Relaxed structures from a DFT study of these cases:
- an O vacancy near the interface of amorphous HfO2 on amorphous InGaZn4O7
- an O vacancy with added 2 H near the interface of amorphous HfO2 on amorphous InGaZn4O7

They can include metastable forms and reference structures, such as a clean host or a free molecule. Learned potentials proposed many of the starting structures, and made any amorphous part.

A periodic cell (Ga11H2Hf40In11O156Zn44, charge +4), relaxed in r2SCAN:
264
Lattice="11 0 0 0 11 0 0 0 26.5684" pbc="T T T"
O 4.345 8.567 0.198
O 10.906 7.09 0.539
O 2.921 6.422 0.681
O 9.69 9.476 0.837
In 1.436 2.455 0.887
O 6.717 8.951 0.977
Zn 0.147 10.74 1.092
Zn 7.313 7.096 1.158
O 6.158 5.533 1.316
Zn 5.851 1.792 1.489
O 1.229 4.42 1.515
Zn 2.836 8.318 1.532
O 1.854 9.93 1.487
In 7.966 10.489 1.592
O 5.132 10.975 1.556
O 10.828 1.522 2.036
Zn 4.408 5.962 2.01
Zn 3.289 0.02 2.227
Zn 10.149 7.892 2.194
O 7.773 1.435 2.251
O 2.594 1.823 2.516
O 5.339 3.267 2.579
Zn 5.524 9.105 2.61
O 8.874 4.104 2.684
Zn 6.902 4.349 2.711
Ga 9.27 2.339 2.776
O 8.405 7.243 2.805
O 4.223 7.755 2.91
Zn 1.434 5.135 3.262
O 3.411 5.389 3.64
O 7.04 9.957 3.61
O 0.089 6.488 3.657
Zn 0.949 1.818 3.755
In 3.701 3.191 3.775
O 10.251 9.148 3.905
In 9.031 5.684 4.138
O 3.981 10.528 4.056
Zn 5.771 0.228 4.414
O 9.927 1.853 4.515
O 1.69 3.493 4.483
Zn 8.205 8.671 4.476
O 7.074 4.865 4.632
Ga 3.589 7.01 4.636
O 2.172 8.325 4.589
Zn 10.136 10.915 4.706
Ga 0.386 7.929 4.782
O 1.25 0.272 5.135
O 5.018 2.046 5.05
Ga 2.711 9.996 5.211
Zn 6.353 3.353 5.495
O 8.265 7.173 5.7
O 5.023 7.357 5.741
O 10.048 4.937 5.886
Zn 1.041 4.654 5.96
Zn 9.551 3.044 6.11
Zn 6.517 6.132 6.09
O 8.896 10.369 6.096
O 2.366 6.068 6.303
O 5.984 10.828 6.419
O 0.092 7.915 6.598
Ga 1.165 1.311 6.691
O 7.755 2.4 6.746
Zn 5.36 8.965 6.733
Zn 4.65 1.3 6.787
Ga 7.69 0.481 6.916
O 5.378 4.499 6.921
O 3.236 9.448 6.94
O 0.43 2.95 6.975
In 9.476 6.534 7.339
Zn 10.17 9.533 7.359
O 2.843 1.107 7.451
Zn 3.721 5.284 7.469
Zn 1.983 7.658 7.572
O 0.141 0.214 7.784
O 7.67 5.473 8.033
In 6.629 3.606 8.431
O 6.351 8.312 8.351
O 5.219 2.02 8.536
Ga 2.618 10.43 8.514
O 7.739 0.235 8.725
Zn 0.633 3.854 8.75
O 10.657 5.529 8.801
O 9.413 8.364 8.767
O 2.597 4.133 8.914
O 3.524 6.886 8.864
O 1.483 9.016 8.981
Zn 3.305 2.339 9.203
Zn 4.639 8.372 9.408
Zn 5.796 0.478 9.504
Ga 0.2 0.883 9.506
In 6.728 6.432 9.602
O 4.191 10.254 9.624
In 7.736 9.32 9.773
O 2.015 0.769 9.882
O 10.649 2.572 9.863
O 5.362 4.873 10.094
In 3.316 5.501 10.429
In 10.894 8.924 10.363
Zn 8.322 1.277 10.477
O 7.373 3.032 10.474
Ga 10.187 5.845 10.509
O 10.051 10.92 10.543
O 6.096 8.006 10.854
O 8.359 6.052 10.976
O 6.889 10.965 11.033
O 3.986 2.144 11.112
O 0.475 7.046 11.181
Zn 5.562 3.309 11.367
In 3.334 0.046 11.52
O 8.985 8.776 11.472
Zn 8.337 4.199 11.728
Zn 10.643 2.524 11.794
O 10.355 4.49 11.859
O 1.62 9.82 11.962
O 2.229 4.711 12.085
O 3.772 6.911 12.162
Zn 2.168 8.02 12.154
Zn 2.617 2.783 12.341
Ga 5.242 8.014 12.492
Zn 9.15 10.478 12.464
O 9.051 1.553 12.552
Zn 8.309 7.382 12.594
O 4.668 9.767 12.67
Zn 0.58 5.792 12.82
Zn 6.282 10.9 12.845
O 0.957 1.843 13.058
O 5.056 4.061 13.176
O 3.553 0.99 13.554
Zn 3.453 5.298 13.583
O 6.502 7.135 13.578
Zn 1.012 10.767 13.604
O 6.375 1.694 13.686
O 8.096 4.087 13.699
O 7.597 9.827 13.748
H 10.232 4.188 13.752
O 9.687 6.558 13.798
O 1.493 7.275 13.828
Zn 6.4 5.124 13.939
Ga 8.108 2.215 14.012
O 10.244 9.947 14.042
O 2.869 3.362 14.394
Zn 10.739 8.11 14.38
Hf 4.709 2.347 14.616
O 10.647 4.2 14.647
Zn 3.993 10.373 14.647
Hf 1.09 2.8 14.914
O 4.471 8.433 14.978
O 2.074 9.91 15.106
H 10.508 0.879 15.531
Hf 8.989 5.563 15.481
O 3.166 5.85 15.491
Hf 2.555 7.789 15.545
Hf 8.55 10.016 15.475
O 8.652 1.192 15.552
O 0.463 1.025 15.7
O 6.963 5.797 15.735
Hf 6.287 7.803 15.694
O 8.552 7.866 15.881
O 4.857 0.808 16.003
O 5.012 3.757 16.114
O 0.613 7.871 16.22
O 8.248 3.792 16.368
O 6.693 9.693 16.425
O 10.1 9.865 16.721
O 1.691 3.343 16.765
Hf 1.175 10.292 16.995
Hf 3.298 4.571 17.085
O 5.269 7.003 17.216
O 9.822 5.901 17.262
O 2.736 8.817 17.384
Hf 8.794 2.157 17.482
Hf 6.549 4.63 17.518
Hf 5.812 0.156 17.624
Hf 10.154 7.89 17.594
O 2.079 0.755 17.918
O 10.366 0.936 18.197
O 7.739 0.447 18.299
O 10.203 3.437 18.286
O 2.789 6.147 18.265
Hf 0.939 2.27 18.519
O 7.242 2.963 18.499
O 4.796 4.34 18.537
Hf 4.037 7.787 18.567
O 0.253 9.383 18.737
O 4.855 9.829 18.744
O 7.587 5.832 18.776
O 8.615 8.633 18.76
O 5.141 1.498 19.165
O 2.295 3.77 19.191
Hf 9.449 5.107 19.314
O 0.252 6.897 19.355
Hf 9.419 10.517 19.449
O 5.574 7.456 19.914
Hf 4.127 3.243 20.133
Hf 1.759 5.595 20.132
Hf 7.617 7.739 20.3
O 2.84 7.557 20.441
O 2.398 10.283 20.42
Hf 4.339 10.933 20.423
O 0.706 1.964 20.502
Hf 7.155 2.072 20.482
Hf 1.054 8.74 20.463
O 8.981 1.184 20.567
O 8.587 3.726 20.56
O 10.947 4.639 20.721
O 8.951 6.444 20.953
O 10.895 10.367 21.037
O 5.82 3.474 21.147
O 8.483 9.482 21.094
O 6.208 0.398 21.246
O 3.375 1.59 21.158
O 3.488 4.951 21.189
Hf 10.087 2.715 21.526
Hf 1.596 0.635 21.848
Hf 4.711 7.435 21.767
O 4.593 9.511 21.877
O 10.91 8.001 22.083
O 6.686 8.123 22.189
O 1.364 5.988 22.276
O 7.679 2.444 22.614
O 5.78 5.933 22.621
Hf 10.132 5.898 22.555
Hf 9.807 9.835 22.797
Hf 6.369 10.143 22.849
O 10.815 1.16 22.874
O 1.725 9.676 22.918
O 1.697 3.285 22.977
Hf 6.514 4.098 23.037
O 10.235 3.917 23.165
Hf 2.91 4.717 23.181
O 3.489 7.214 23.354
O 8.233 5.486 23.489
Hf 1.46 7.705 23.533
O 8.193 10.864 23.463
O 4.583 3.531 23.666
O 2.305 0.994 23.781
O 8.799 8.26 23.772
Hf 7.073 7.117 24.126
O 5.655 0.604 24.154
Hf 0.519 2.436 24.491
O 10.865 6.685 24.46
O 5.908 8.865 24.538
O 10.819 9.594 24.632
Hf 7.719 1.468 24.668
Hf 4.019 1.916 24.892
Zn 9.126 4.1 24.931
O 2.359 5.69 24.882
O 9.521 2.031 25.042
O 7.186 3.539 24.973
Hf 1.839 10.424 25.01
O 5.555 6.071 25.228
O 2.151 8.415 25.299
Hf 3.868 7.129 25.518
O 2.363 2.894 25.623
O 10.947 4.064 25.727
Hf 9.809 8.11 25.665
O 3.643 0.033 25.765
O 8.125 7.06 25.924
O 0.784 0.839 26.04
Hf 5.488 10.134 26.179
O 7.262 0.289 26.255
Zn 5.905 4.388 26.294
O 5.14 2.566 26.369
Hf 1.049 5.589 26.474

A periodic cell (Ga11H2Hf40In11O156Zn44, charge +4), relaxed in r2SCAN:
264
Lattice="11 0 0 0 11 0 0 0 26.5684" pbc="T T T"
O 4.376 8.561 0.161
O 10.928 7.081 0.538
O 2.947 6.417 0.66
O 9.701 9.466 0.842
In 1.432 2.47 0.884
O 6.739 8.946 0.957
Zn 7.32 7.088 1.144
Zn 0.14 10.75 1.081
O 6.162 5.527 1.305
O 1.882 9.945 1.364
Zn 5.851 1.786 1.487
O 1.257 4.436 1.515
Zn 2.855 8.325 1.479
O 5.142 10.964 1.538
In 7.977 10.485 1.593
O 10.821 1.526 2.031
Zn 4.408 5.947 1.997
Zn 3.293 0.025 2.193
Zn 10.151 7.877 2.192
O 7.769 1.43 2.255
O 2.584 1.818 2.514
O 5.316 3.272 2.559
Zn 5.529 9.111 2.572
O 8.86 4.103 2.688
Zn 6.886 4.343 2.713
Ga 9.262 2.34 2.774
O 8.402 7.239 2.8
O 4.225 7.763 2.875
Zn 1.428 5.142 3.27
O 3.41 5.402 3.642
O 7.035 9.952 3.598
O 0.077 6.487 3.659
Zn 0.943 1.822 3.754
In 3.69 3.192 3.771
O 10.249 9.15 3.901
O 3.962 10.532 4.034
In 9.013 5.682 4.14
Zn 5.758 0.216 4.401
O 9.924 1.857 4.512
O 1.682 3.498 4.487
Zn 8.195 8.665 4.464
O 7.049 4.868 4.632
Ga 3.606 7.04 4.595
O 2.169 8.325 4.58
Zn 10.127 10.918 4.697
Ga 0.381 7.927 4.782
O 5.011 2.044 5.037
O 1.242 0.277 5.133
Ga 2.702 10.001 5.202
Zn 6.332 3.359 5.504
O 8.244 7.175 5.695
O 5.008 7.366 5.736
O 10.024 4.935 5.887
Zn 1.02 4.648 5.975
Zn 9.535 3.042 6.105
Zn 6.496 6.133 6.099
O 8.883 10.389 6.088
O 2.324 6.056 6.345
O 5.975 10.823 6.406
O 0.072 7.923 6.593
Ga 1.153 1.315 6.692
O 7.741 2.409 6.743
Zn 5.337 8.969 6.745
Zn 4.642 1.291 6.771
Ga 7.671 0.492 6.914
O 5.351 4.504 6.933
O 3.229 9.461 6.93
O 0.407 2.947 6.987
In 9.449 6.538 7.337
Zn 10.15 9.544 7.338
O 2.835 1.119 7.449
Zn 3.7 5.293 7.488
Zn 1.944 7.631 7.59
O 0.158 0.197 7.79
O 7.635 5.489 8.042
In 6.621 3.615 8.437
O 6.317 8.304 8.367
O 5.225 2.023 8.505
Ga 2.604 10.428 8.502
O 7.728 0.248 8.722
O 9.381 8.373 8.737
Zn 0.571 3.852 8.773
O 10.645 5.559 8.796
O 3.496 6.858 8.896
O 2.544 4.118 8.973
O 1.488 9.002 8.987
Zn 3.304 2.336 9.174
Zn 4.598 8.355 9.422
Zn 5.78 0.513 9.533
Ga 0.198 0.875 9.513
In 6.69 6.433 9.632
O 4.187 10.249 9.608
In 7.7 9.329 9.756
O 2.01 0.766 9.883
O 10.598 2.544 9.872
O 5.327 4.87 10.133
In 10.854 8.902 10.317
Zn 8.34 1.302 10.46
O 7.373 3.05 10.488
In 3.271 5.472 10.469
Ga 10.174 5.887 10.51
O 10.056 10.893 10.532
O 6.043 8.02 10.882
O 4.055 2.078 11.042
O 8.33 6.08 10.974
O 6.899 10.982 11.036
O 0.452 7.066 11.201
Zn 5.571 3.302 11.382
O 8.94 8.774 11.44
In 3.338 0.014 11.494
Zn 8.341 4.239 11.75
Zn 10.641 2.586 11.822
O 10.34 4.512 11.768
O 1.641 9.828 11.998
O 2.254 4.603 12.226
O 3.708 6.931 12.151
Zn 2.023 7.962 12.151
Zn 2.721 2.712 12.304
Zn 9.156 10.466 12.42
Ga 5.182 8.029 12.521
O 9.088 1.533 12.558
Zn 8.209 7.422 12.595
O 4.654 9.811 12.714
Zn 6.327 10.871 12.853
Zn 0.395 5.615 13.037
O 1.009 1.921 13.054
O 4.959 4.011 13.205
O 3.552 1.142 13.521
Zn 3.482 5.404 13.538
O 6.402 7.08 13.591
Zn 0.991 10.789 13.59
O 6.411 1.649 13.703
O 8.059 4.068 13.706
O 7.571 9.689 13.745
O 9.589 6.607 13.778
O 1.438 7.22 13.854
Ga 8.137 2.207 14.002
O 10.236 9.963 14.007
Zn 6.332 5.035 14.085
Zn 10.7 8.111 14.359
Zn 3.987 10.424 14.645
Hf 4.764 2.337 14.671
O 10.822 4.324 14.658
Hf 1.051 2.841 14.879
O 4.474 8.482 15.007
O 2.063 9.983 15.111
O 2.939 3.245 15.161
Hf 9.131 5.373 15.372
O 3.266 5.922 15.418
Hf 8.558 10.03 15.447
Hf 2.545 7.849 15.514
H 10.416 0.98 15.567
O 8.646 1.187 15.558
O 0.374 1.141 15.726
O 7.114 5.836 15.734
Hf 6.342 7.799 15.664
O 8.576 7.969 15.933
O 4.864 0.793 16.014
O 5.249 3.875 16.015
O 0.613 7.924 16.206
O 8.286 3.734 16.352
O 6.701 9.71 16.418
O 10.117 9.914 16.687
O 1.294 3.783 16.892
Hf 3.387 4.566 16.904
Hf 1.149 10.339 17.002
H 0.598 4.447 17.055
O 9.893 5.86 17.194
O 5.328 6.959 17.187
O 2.734 8.823 17.378
Hf 8.789 2.132 17.507
Hf 6.617 4.684 17.496
Hf 10.1 7.892 17.513
Hf 5.824 0.116 17.629
O 2.069 0.888 17.82
O 10.375 0.912 18.229
O 2.813 6.09 18.182
O 7.727 0.46 18.34
O 10.161 3.418 18.354
O 4.808 4.292 18.43
O 7.267 3.003 18.511
Hf 4.043 7.739 18.518
Hf 0.898 2.277 18.61
O 0.244 9.363 18.71
O 4.857 9.801 18.744
O 7.655 5.9 18.785
O 8.632 8.651 18.774
O 5.148 1.485 19.15
O 2.305 3.713 19.226
Hf 9.485 5.137 19.343
O 0.253 6.845 19.344
Hf 9.422 10.502 19.483
O 5.581 7.427 19.882
Hf 4.152 3.219 20.074
Hf 1.788 5.568 20.11
Hf 7.627 7.72 20.285
O 2.849 7.532 20.382
Hf 1.058 8.71 20.42
O 2.394 10.27 20.403
Hf 4.346 10.913 20.422
O 0.682 1.936 20.545
Hf 7.166 2.071 20.462
O 8.989 1.189 20.571
O 8.587 3.76 20.594
O 10.972 4.616 20.739
O 8.981 6.461 20.972
O 10.901 10.338 21.034
O 3.377 1.578 21.137
O 5.826 3.456 21.135
O 8.457 9.494 21.121
O 6.213 0.405 21.238
O 3.528 4.952 21.155
Hf 10.056 2.713 21.565
Hf 4.73 7.406 21.738
Hf 1.611 0.611 21.87
O 4.623 9.488 21.854
O 10.943 7.992 22.074
O 6.697 8.088 22.169
O 1.401 5.982 22.259
O 7.73 2.437 22.602
O 5.792 5.91 22.609
Hf 10.162 5.895 22.563
Hf 9.838 9.823 22.811
Hf 6.427 10.121 22.809
O 10.829 1.135 22.89
O 1.745 9.678 22.938
O 1.733 3.271 22.978
Hf 6.545 4.085 23.016
O 10.27 3.914 23.192
Hf 2.945 4.703 23.152
O 3.519 7.222 23.339
O 8.258 5.475 23.478
Hf 1.493 7.701 23.519
O 8.227 10.856 23.473
O 4.615 3.518 23.655
O 2.314 0.982 23.799
O 8.83 8.241 23.761
O 5.693 0.582 24.138
Hf 7.098 7.101 24.114
Hf 0.548 2.423 24.493
O 10.9 6.675 24.459
O 5.96 8.861 24.515
O 10.834 9.589 24.648
Hf 7.737 1.458 24.668
Hf 4.041 1.909 24.88
Zn 9.152 4.084 24.943
O 2.395 5.67 24.859
O 9.54 2.027 25.045
O 7.209 3.534 24.958
Hf 1.863 10.411 25.052
O 5.585 6.061 25.215
O 2.163 8.389 25.299
Hf 3.896 7.114 25.495
O 2.395 2.881 25.631
O 10.98 4.046 25.746
Hf 9.832 8.097 25.666
O 3.68 0.026 25.751
O 8.147 7.045 25.917
O 0.795 0.845 26.043
Hf 5.525 10.13 26.143
O 7.29 0.286 26.256
Zn 5.927 4.376 26.282
O 5.174 2.549 26.353
Hf 1.08 5.589 26.458

A periodic cell (Ga11H2Hf40In11O156Zn44, charge +4), relaxed in r2SCAN:
264
Lattice="11 0 0 0 11 0 0 0 26.5684" pbc="T T T"
O 4.466 8.583 0.15
O 2.983 6.479 0.625
O 0.052 7.123 0.634
In 1.437 2.52 0.924
O 6.845 8.883 0.899
O 9.761 9.461 0.885
Zn 7.396 7.011 1.108
O 1.967 10.031 1.068
Zn 0.095 10.815 1.125
O 6.172 5.5 1.281
Zn 5.91 1.758 1.412
Zn 2.922 8.356 1.43
O 1.284 4.485 1.489
O 5.256 10.918 1.544
In 8.003 10.441 1.63
Zn 4.408 5.93 1.953
Zn 3.402 0.065 2.134
O 10.825 1.542 2.078
Zn 10.169 7.833 2.242
O 7.787 1.398 2.254
O 5.257 3.236 2.429
O 2.579 1.78 2.52
Zn 5.589 9.037 2.478
O 8.82 4.073 2.705
Zn 6.834 4.294 2.705
Ga 9.246 2.322 2.827
O 8.406 7.203 2.804
O 4.228 7.764 2.846
Zn 1.425 5.138 3.267
O 3.42 5.388 3.61
O 7.029 9.895 3.592
In 3.697 3.175 3.748
O 0.05 6.434 3.71
Zn 0.946 1.797 3.784
O 10.241 9.113 3.936
O 3.903 10.52 4.001
In 8.965 5.643 4.158
Zn 5.717 0.141 4.379
O 1.678 3.484 4.473
O 2.144 8.299 4.542
Zn 8.175 8.627 4.49
O 9.893 1.823 4.55
O 6.981 4.834 4.617
Ga 3.6 7.031 4.557
Zn 10.091 10.883 4.731
Ga 0.367 7.877 4.82
O 5.003 2.011 4.998
O 1.198 0.243 5.121
Ga 2.666 9.978 5.189
Zn 6.32 3.316 5.526
O 8.196 7.129 5.702
O 4.976 7.339 5.729
O 9.962 4.89 5.909
Zn 0.963 4.608 5.967
Zn 9.481 2.999 6.146
Zn 6.439 6.083 6.118
O 8.812 10.349 6.094
O 2.261 6.024 6.317
O 5.91 10.788 6.394
O 0.033 7.886 6.621
Ga 1.109 1.281 6.687
Zn 4.595 1.288 6.748
O 7.684 2.369 6.762
Zn 5.272 8.931 6.771
Ga 7.6 0.456 6.922
O 5.275 4.437 6.915
O 3.166 9.417 6.92
O 0.357 2.911 6.994
Zn 10.088 9.505 7.331
O 2.793 1.071 7.409
In 9.379 6.488 7.354
Zn 3.623 5.235 7.457
Zn 1.924 7.593 7.583
O 0.101 0.16 7.765
O 7.527 5.467 8.036
O 6.232 8.28 8.404
O 5.128 1.97 8.527
In 6.496 3.592 8.48
Ga 2.547 10.393 8.499
O 7.628 0.22 8.736
O 9.294 8.321 8.715
Zn 0.499 3.832 8.787
O 10.524 5.51 8.84
O 2.473 4.088 8.911
O 3.451 6.82 8.861
O 1.462 8.941 9.008
Zn 3.207 2.3 9.187
Zn 5.682 0.445 9.534
Ga 0.142 0.855 9.491
Zn 4.52 8.312 9.474
O 4.104 10.202 9.638
In 6.599 6.394 9.655
O 1.951 0.726 9.83
In 7.629 9.291 9.76
O 10.594 2.519 9.929
O 5.236 4.82 10.112
In 10.778 8.812 10.251
In 3.178 5.428 10.426
O 9.999 10.801 10.408
Zn 8.16 1.268 10.47
O 7.237 3.02 10.502
Ga 10.034 5.842 10.553
O 5.986 7.969 10.938
O 8.202 6.067 11.021
O 3.85 2.103 11.095
O 6.781 10.871 11.051
O 0.381 7.011 11.205
Zn 5.427 3.255 11.418
O 8.869 8.774 11.44
In 3.264 0.027 11.526
Zn 8.193 4.224 11.806
O 10.183 4.494 11.822
Zn 10.536 2.597 11.878
O 3.588 6.91 12.045
Zn 2.033 8.121 12.049
O 1.504 9.962 12.048
O 2.157 4.63 12.164
Zn 9.322 10.473 12.267
O 8.946 1.417 12.426
Zn 2.498 2.722 12.408
Ga 5.069 7.912 12.545
Zn 8.059 7.5 12.661
O 4.492 9.684 12.755
Zn 0.449 5.711 12.906
Zn 6.276 10.554 12.875
O 4.792 3.942 13.207
O 0.786 2.066 13.292
O 3.303 1.061 13.542
O 6.097 1.412 13.542
Zn 3.397 5.422 13.499
O 7.813 3.749 13.665
O 9.535 6.782 13.705
O 6.16 6.865 13.674
Zn 0.982 10.995 13.708
Ga 7.833 1.901 13.823
O 1.497 7.53 13.775
O 7.324 9.252 13.923
O 10.123 10.07 13.98
Zn 10.743 8.249 14.153
Zn 6.272 4.855 14.251
Hf 4.555 2.299 14.626
O 0.125 4.902 14.632
Zn 3.85 10.382 14.718
H 8.789 3.637 14.991
Hf 0.722 3.085 15.135
O 4.37 8.518 15.203
O 2.747 3.147 15.275
O 1.852 10.128 15.293
O 3.161 5.98 15.361
Hf 8.596 9.942 15.443
O 8.211 1.061 15.495
Hf 9.505 5.927 15.567
Hf 6.399 7.776 15.592
Hf 2.388 7.909 15.578
O 9.331 3.661 15.825
O 7.361 5.681 15.784
O 5.214 3.921 15.887
O 8.543 7.894 15.94
O 4.792 0.793 15.992
O 0.296 7.437 16.032
O 10.993 1.479 16.074
O 6.743 9.665 16.495
O 10.135 9.839 16.704
Hf 3.322 4.605 16.807
O 1.261 4.075 16.998
Hf 0.976 10.812 17.136
Hf 9.131 2 17.216
O 5.4 6.865 17.161
H 0.614 4.738 17.293
O 2.542 8.764 17.442
Hf 5.898 0.165 17.513
Hf 6.465 4.93 17.516
O 9.842 5.963 17.609
Hf 10.426 7.952 17.8
O 2.026 1.206 18.035
O 7.637 3.353 18.202
O 2.883 6.127 18.166
O 7.774 0.694 18.332
O 10.184 3.366 18.321
O 4.747 4.257 18.339
O 10.424 0.898 18.401
Hf 4.057 7.821 18.457
O 4.843 9.908 18.633
O 8.758 8.654 18.823
O 0.332 9.611 18.791
O 7.45 5.95 18.909
Hf 0.823 2.455 19.026
O 5.269 1.577 19.085
Hf 9.159 4.837 19.336
O 2.324 3.785 19.351
O 0.619 7.236 19.376
Hf 9.449 10.496 19.597
O 5.615 7.577 19.837
Hf 4.194 3.268 20.058
Hf 1.888 5.7 20.052
Hf 7.216 2.064 20.155
Hf 7.652 7.703 20.242
O 2.478 10.453 20.327
O 0.009 4.911 20.393
O 3.032 7.641 20.358
Hf 4.449 10.985 20.369
Hf 1.217 8.857 20.522
O 8.906 1.104 20.673
O 8.608 3.585 20.817
O 8.997 6.391 20.815
O 0.553 1.972 20.897
O 5.957 3.491 20.98
O 6.324 0.455 21.138
O 3.645 5.025 21.119
O 10.868 10.35 21.096
O 3.485 1.642 21.159
O 8.393 9.528 21.201
Hf 4.777 7.508 21.711
O 4.765 9.575 21.816
Hf 1.72 0.624 21.91
O 10.856 7.909 22.144
Hf 10.324 5.777 22.225
O 1.482 5.982 22.226
O 6.785 8.041 22.156
Hf 9.588 2.205 22.267
O 1.778 9.485 22.546
O 5.793 5.932 22.589
O 7.585 2.344 22.711
Hf 6.692 10.115 22.653
Hf 6.65 4.16 22.871
Hf 9.981 9.821 22.937
O 10.503 3.871 22.997
O 0.011 0.874 23.123
Hf 3.155 4.793 23.121
O 2.056 3.22 23.174
O 8.409 5.545 23.313
O 3.551 7.186 23.296
O 8.4 0.032 23.426
Hf 1.488 7.722 23.518
O 4.792 3.547 23.619
O 2.439 0.777 23.888
O 8.805 8.439 23.961
O 5.823 0.529 24.096
Hf 7.203 7.097 24.112
Hf 0.722 2.419 24.511
O 6.032 8.838 24.452
O 9.519 2.174 24.583
O 0.026 6.658 24.618
O 0.094 9.464 24.663
Hf 7.578 1.574 24.755
Hf 4.12 1.899 24.768
Zn 9.309 4.255 24.793
O 7.373 3.722 24.887
O 2.548 5.625 24.883
O 5.686 6.11 25.204
O 2.357 8.454 25.208
Hf 3.991 7.139 25.448
Hf 2.012 10.425 25.446
O 2.578 2.762 25.746
O 0.092 3.999 25.711
Hf 9.913 8.06 25.721
O 3.868 0.098 25.837
O 8.293 6.875 25.913
O 0.739 0.928 26.094
O 5.564 2.416 26.119
Hf 5.672 10.095 26.059
Zn 6.077 4.397 26.212
O 7.436 0.227 26.251
Hf 1.144 5.64 26.404
